Relaxed surfaces of KZr2Hf4N7 (R-3m)

Miller indices refer to the conventional cell with roughly a = 3.2 Å, c = 58.3 Å. A slab's termination, or an adsorbate's site, needn't be the most stable one. Unless it was free, the lattice is the bulk crystal's, which may come from another functional.

A (0001) slab (8 Hf, 2 K, 14 N and 4 Zr atoms), relaxed in r2SCAN:
28
Lattice="3.2377 0 0 0 5.6079 0 0 0 35.1211" pbc="T T F"
K 0 5.527 7.862
N 1.619 0.907 9.914
N 0 3.765 9.968
Hf 0 1.882 10.806
Hf 1.619 4.665 10.891
N 0 0.008 12.348
N 1.619 2.792 12.327
Hf 1.619 0.939 13.638
Hf 0 3.734 13.651
N 0 1.866 14.856
N 1.619 4.675 14.854
Zr 1.619 2.805 16.225
Zr 0 5.607 16.224
N 1.619 0.935 17.561
N 0 3.739 17.561
Zr 0 1.87 18.897
Zr 1.619 4.672 18.896
N 0 0.003 20.265
N 1.619 2.802 20.267
Hf 1.619 0.93 21.483
Hf 0 3.743 21.47
N 0 1.861 22.774
N 1.619 4.685 22.794
Hf 1.619 2.812 24.23
Hf 0 5.595 24.315
N 1.619 0.962 25.207
N 0 3.713 25.154
K 0 1.95 27.259

A (0 1 -1 11) slab (20 Hf, 5 K, 35 N and 10 Zr atoms), relaxed in r2SCAN with the first 27 atoms held:
70
Lattice="3.2377 0 0 1.6189 22.0984 0 0 0 28.3039" pbc="T T F"
Zr 1.619 16.562 11.873
N 3.238 14.929 12.07
Hf 1.619 13.425 12.336
N 3.238 11.806 12.541
N 3.238 4.157 12.744
Hf 1.619 10.108 12.704
K 1.619 6.483 12.911
Hf 1.619 2.858 13.117
N 3.238 8.81 13.078
N 3.238 1.161 13.281
Hf 3.238 21.64 13.486
N 1.619 20.137 13.752
Zr 3.238 18.503 13.949
N 1.619 16.88 14.152
Zr 3.238 15.258 14.355
N 1.619 13.624 14.552
Hf 3.238 12.12 14.818
N 1.619 10.501 15.023
N 1.619 2.852 15.226
Hf 3.238 8.804 15.186
K 3.238 5.179 15.393
Hf 3.238 1.554 15.599
N 1.619 7.505 15.56
N 3.238 21.955 15.763
Hf 1.619 20.336 15.968
N 3.238 18.832 16.234
Zr 1.619 17.198 16.431
K 1.619 8.024 6.084
N 3.238 6.359 7.477
Hf 1.619 5.273 8.078
N 3.238 3.51 8.409
Hf 1.619 2.056 8.716
N 3.238 0.54 8.773
N 1.619 19.401 9.122
Zr 3.238 21.012 9.139
N 1.619 16.221 9.528
Zr 3.238 17.857 9.511
K 3.238 7.971 9.935
Hf 3.238 14.741 9.958
N 1.619 13.145 10.058
N 1.619 5.443 10.163
Hf 3.238 11.558 10.387
Hf 3.238 4.186 10.626
N 1.619 10.236 10.584
N 1.619 2.429 10.789
Hf 3.238 0.774 11.061
N 3.238 21.39 11.309
Zr 1.619 19.785 11.463
N 3.238 18.171 11.676
N 3.238 15.594 16.626
Zr 1.619 13.975 16.841
N 3.238 12.37 17
Hf 1.619 10.897 17.232
N 3.238 9.276 17.505
N 3.238 1.397 17.723
Hf 1.619 7.429 17.697
Hf 1.619 0.087 17.893
N 3.238 6.224 18.096
Hf 3.238 19.014 18.345
N 1.619 20.605 18.259
K 1.619 3.637 18.583
Zr 3.238 15.906 18.792
N 1.619 17.536 18.776
Zr 3.238 12.767 19.165
N 1.619 14.365 19.183
N 1.619 11.147 19.495
Hf 3.238 9.577 19.578
N 1.619 8.206 19.866
Hf 3.238 6.319 20.245
N 1.619 5.28 20.651

A (0 1 -1 11) slab (20 Hf, 5 K, 35 N and 10 Zr atoms), relaxed in r2SCAN with the first 26 atoms held:
70
Lattice="3.2377 0 0 1.6189 22.0984 0 0 0 27.7045" pbc="T T F"
Hf 1.619 2.281 11.697
N 1.619 18.428 11.736
K 3.238 20.755 11.903
N 3.238 0.983 12.07
Hf 3.238 17.13 12.11
N 1.619 15.432 12.274
Hf 3.238 13.813 12.478
N 1.619 12.309 12.744
Zr 3.238 10.676 12.941
N 1.619 9.053 13.144
Zr 3.238 7.43 13.347
N 1.619 5.797 13.545
Hf 3.238 4.293 13.81
N 1.619 2.674 14.015
Hf 3.238 0.977 14.179
N 3.238 17.124 14.218
K 1.619 19.45 14.385
Hf 1.619 15.825 14.592
N 3.238 21.777 14.552
N 3.238 14.128 14.756
Hf 1.619 12.509 14.961
N 3.238 11.005 15.226
Zr 1.619 9.371 15.423
N 3.238 7.749 15.626
Zr 1.619 6.126 15.829
N 3.238 4.492 16.027
N 1.619 14.486 7.957
Zr 3.238 13.207 8.1
N 1.619 11.512 8.184
Zr 3.238 9.999 8.544
N 1.619 8.375 8.551
N 1.619 5.319 9.04
Hf 3.238 6.896 8.971
K 1.619 22.075 8.967
N 3.238 19.724 9.34
Hf 3.238 3.739 9.417
N 1.619 2.408 9.567
Hf 1.619 18.554 9.668
Hf 1.619 15.269 9.847
N 3.238 16.676 9.872
N 3.238 13.594 10.243
Zr 1.619 11.899 10.517
N 3.238 10.32 10.666
Zr 1.619 8.735 10.923
N 3.238 7.126 11.077
Hf 1.619 5.636 11.35
N 3.238 3.989 11.53
Hf 1.619 3.012 16.252
N 3.238 1.364 16.521
N 1.619 15.832 16.705
Hf 3.238 21.706 16.66
K 3.238 18.092 16.991
N 1.619 20.438 17.04
Hf 3.238 14.585 17.109
N 1.619 12.843 17.229
Hf 3.238 11.162 17.419
N 1.619 9.63 17.687
Zr 3.238 7.922 17.928
Zr 3.238 4.809 18.193
N 1.619 6.4 18.156
N 1.619 3.174 18.541
Hf 3.238 1.65 18.605
N 1.619 0.189 18.881
Hf 1.619 20.417 19.134
N 3.238 14.461 19.212
Hf 1.619 13.09 19.326
N 3.238 19.257 19.504
N 3.238 11.516 19.706
Hf 1.619 10.019 19.756
K 1.619 16.85 19.903

A (01-18) slab (16 Hf, 4 K, 28 N and 8 Zr atoms), relaxed in r2SCAN:
56
Lattice="3.2377 0 0 0 20.9415 0 0 0 28.4357" pbc="T T F"
N 0 6.639 7.587
Hf 1.619 5.659 8.144
N 0 3.889 8.799
K 0 8.56 9.229
Hf 1.619 2.557 9.286
N 0 1.026 9.544
Zr 1.619 20.414 10.042
N 0 18.828 10.242
N 1.619 6.096 10.252
Hf 0 4.945 10.831
Zr 1.619 17.339 10.795
N 0 15.718 11.088
N 1.619 3.165 11.29
Hf 1.619 14.287 11.628
Hf 0 1.584 11.784
N 0 12.773 11.978
N 1.619 0.097 12.084
Hf 1.619 11.167 12.418
Zr 0 19.483 12.528
K 1.619 7.564 12.706
N 0 9.875 12.783
N 1.619 17.889 12.832
N 0 5.136 12.97
Zr 0 16.396 13.398
Hf 1.619 3.927 13.507
N 1.619 14.759 13.638
N 0 2.231 13.964
Hf 1.619 0.639 14.225
Hf 0 13.294 14.21
N 1.619 11.702 14.472
N 0 20.116 14.798
Hf 0 10.006 14.929
Zr 1.619 18.479 15.038
N 1.619 8.798 15.465
N 0 16.986 15.604
N 1.619 4.058 15.652
K 0 6.369 15.73
Zr 1.619 15.392 15.907
Hf 0 2.767 16.017
N 0 13.836 16.352
N 1.619 1.161 16.458
Hf 1.619 12.35 16.651
Hf 0 20.588 16.808
N 0 10.769 17.145
N 1.619 19.157 17.347
Hf 1.619 8.988 17.604
Zr 0 17.536 17.64
N 0 7.837 18.184
N 1.619 16.047 18.194
Zr 0 14.461 18.394
N 1.619 12.907 18.892
K 1.619 5.374 19.207
Hf 0 11.376 19.15
N 1.619 10.045 19.637
Hf 0 8.275 20.292
N 1.619 7.294 20.849
